Relaxed structures: Fr3LuF6

One point defect at a time was put into Fr3LuF6: Fr vacancy (6-fold site); Lu interstitial; Fr interstitial. The perfect cell has 30 atoms. Its lattice was held, and the atoms relaxed.

Fr3LuF6 (I4/m), relaxed in PBEsol:
{"group": "I4/m", "cell": {"a": 6.869, "c": 10.098}, "sites": [["F", "4e", 0, 0, 0.2884], ["F", "8h", 0.1311, 0.7185, 0.5], ["Fr", "2a", 0, 0, 0], ["Fr", "4d", 0, 0.5, 0.25], ["Lu", "2b", 0, 0, 0.5]]}

A neutral Fr vacancy (6-fold site) in Fr3LuF6 (I4/m), 30-atom cell, spin-polarized, relaxed in PBEsol:
{"group": "I4/m", "cell": {"a": 6.869, "c": 30.293}, "sites": [["F", "4e", 0, 0, 0.0981], ["F", "4e", 0, 0, 0.2373], ["F", "4e", 0, 0, 0.43], ["F", "8h", 0.1578, 0.7394, 0.5], ["F", "16i", 0.1356, 0.7235, 0.1683], ["Fr", "4d", 0, 0.5, 0.25], ["Fr", "4e", 0, 0, 0.3345], ["Fr", "8g", 0, 0.5, 0.0751], ["Lu", "2b", 0, 0, 0.5], ["Lu", "4e", 0, 0, 0.1665]]}

A neutral Lu interstitial in Fr3LuF6 (I4/m), 30-atom cell, spin-polarized, relaxed in PBEsol:
31
Lattice="-6.8686 0 0 0 -6.8686 0 -3.4343 -3.4343 15.1466" pbc="T T T"
F -5.195 -4.969 0.284
Fr -2.85 -0.734 1.674
F -3.231 -4.57 1.954
Lu -5.243 -5.194 2.448
F -7.199 -5.822 3.106
Fr -7.35 -2.594 3.397
F -5.137 -5.354 4.623
F -1.962 -7.308 5.25
Lu -7.056 -6.232 5.297
Fr -3.726 -2.812 5.312
F -8.052 -4.395 5.504
F -6.078 -8.076 5.656
F -6.639 -5.944 7.321
Fr -3.644 -6.473 7.67
Fr -6.966 -3.071 7.857
F -3.072 -3.572 8
F -4.483 -8.471 9.816
F -5.264 -4.501 9.823
Fr -6.886 -6.855 10.108
Lu -3.446 -3.447 10.08
F -2.446 -5.303 10.38
F -8.514 -2.361 10.355
F -3.81 -3.319 12.162
Fr -6.765 -3.737 12.332
Fr -3.262 -7.339 12.547
F -7.077 -7.731 12.895
F -7.523 -5.584 14.562
F -5.606 -9.275 14.662
Fr -9.982 -4.167 14.799
Lu -6.671 -7.482 14.933
F -4.877 -6.451 15.127
